Relaxed point defects in Zn2OS (I-42d)

Each is one defect in a periodic cell, named by the atoms that it adds and removes. Nearby atoms may have rearranged, and its site needn't be the most stable one. Unless it was free, the lattice is the bulk crystal's, which may come from another functional.

Zn in place of one S atom (O16S15Zn33, charge -1, atomic moments summing to 0.6 μB), loosely relaxed in r2SCAN:
64
Lattice="-9.9163 0 0 0 -9.9163 0 -4.9581 -4.9581 9.9008" pbc="T T T"
O -9.918 -4.906 0.085
Zn -4.029 -8.719 1.128
Zn -8.975 -8.692 1.225
Zn -5.945 -6.199 1.186
Zn -1.023 -6.18 1.216
Zn -3.999 -3.722 1.193
Zn -5.94 -1.255 1.184
Zn -8.955 -3.635 1.347
Zn -0.958 -1.227 1.301
S -7.423 -9.924 2.426
S -2.554 -9.914 2.423
O -9.965 -7.436 2.398
O -4.94 -7.437 2.39
O -4.995 -2.503 2.428
S -7.469 -5.007 2.463
S -2.486 -4.91 2.465
O -9.869 -2.353 2.601
Zn -6.142 -8.414 3.621
Zn -3.751 -11.458 3.667
Zn -11.292 -8.329 3.666
Zn -8.725 -6.568 3.708
Zn -3.791 -6.4 3.655
Zn -6.248 -3.459 3.666
Zn -11.112 -3.403 3.739
Zn -8.559 -11.117 4.079
S -4.972 -9.944 4.928
O -7.345 -7.435 4.871
O -2.614 -7.343 4.918
S -9.923 -4.994 4.94
S -5.02 -4.945 4.922
O -2.581 -2.571 4.913
O -7.388 -2.539 4.993
Zn -10.16 -9.652 5.199
Zn -8.038 -8.99 5.91
Zn -11.681 -11.13 6.128
Zn -3.405 -8.719 6.137
Zn -6.404 -11.233 6.232
Zn -11.42 -6.267 6.164
Zn -6.481 -6.213 6.166
Zn -3.476 -3.816 6.176
Zn -8.442 -3.737 6.18
S -9.872 -7.67 7.24
S -9.979 -12.362 7.352
S -4.96 -7.451 7.383
O -12.393 -5.028 7.402
O -7.475 -4.998 7.403
S -4.927 -12.47 7.47
O -7.308 -9.968 7.505
O -12.545 -9.943 7.534
Zn -8.727 -6.05 8.55
Zn -11.157 -13.91 8.586
Zn -8.688 -10.884 8.6
Zn -11.183 -8.991 8.617
Zn -6.243 -13.961 8.663
Zn -6.151 -8.918 8.705
Zn -13.657 -5.96 8.651
Zn -13.711 -10.905 8.773
O -9.939 -5.031 9.783
S -12.392 -12.441 9.885
S -7.47 -12.404 9.855
O -9.919 -9.927 9.868
S -12.401 -7.465 9.876
S -7.436 -7.414 9.894
O -4.975 -4.989 9.893

Zn in place of one S atom (O16S15Zn33, charge -3, atomic moments summing to 0.6 μB), loosely relaxed in r2SCAN:
64
Lattice="-9.9163 0 0 0 -9.9163 0 -4.9581 -4.9581 9.9008" pbc="T T T"
S -7.459 -7.472 0.011
S -2.504 -7.416 0.005
O -0.052 -5.006 0.019
Zn -8.916 -3.773 1.14
Zn -3.965 -8.714 1.23
Zn -5.912 -6.211 1.194
Zn -3.912 -3.772 1.25
Zn -5.887 -1.263 1.209
Zn -0.96 -1.244 1.222
Zn -8.999 -8.676 1.297
Zn -1.046 -6.187 1.334
O -9.809 -2.494 2.242
S -7.374 -9.91 2.415
O -4.934 -7.433 2.434
S -7.423 -4.985 2.435
O -4.946 -2.514 2.439
S -2.443 -9.898 2.484
O -9.95 -7.446 2.519
S -2.419 -4.857 2.564
Zn -3.643 -6.449 3.629
Zn -8.5 -11.547 3.663
Zn -3.724 -11.432 3.667
Zn -6.183 -8.372 3.687
Zn -8.722 -6.443 3.723
Zn -6.093 -3.552 3.686
Zn -11.055 -8.479 4.006
Zn -10.754 -2.719 4.119
S -4.951 -9.883 4.928
O -7.403 -7.376 4.894
S -4.97 -5.082 4.943
S -9.935 -4.872 4.921
O -7.26 -2.617 4.942
Zn -9.937 -10.329 4.981
O -2.506 -7.362 4.982
O -2.701 -2.556 4.98
Zn -8.447 -8.806 5.905
Zn -6.564 -11.081 6.116
Zn -11.785 -11.026 6.141
Zn -3.419 -8.655 6.186
Zn -11.392 -6.152 6.18
Zn -6.505 -6.224 6.215
Zn -3.543 -3.809 6.193
Zn -8.401 -3.69 6.181
S -9.87 -7.444 7.35
S -9.962 -12.351 7.402
S -5.019 -12.392 7.394
O -12.409 -4.963 7.437
O -7.438 -4.947 7.427
O -7.422 -9.894 7.457
S -4.97 -7.438 7.455
O -12.54 -9.878 7.587
Zn -11.136 -13.889 8.641
Zn -8.681 -10.878 8.612
Zn -11.102 -8.951 8.599
Zn -8.699 -5.938 8.619
Zn -6.222 -13.877 8.671
Zn -13.723 -10.955 8.723
Zn -6.222 -8.96 8.687
Zn -13.63 -5.93 8.689
O -4.96 -14.844 9.881
O -9.901 -9.914 9.889
S -12.336 -7.445 9.853
S -7.458 -7.407 9.882
O -9.912 -4.969 9.87
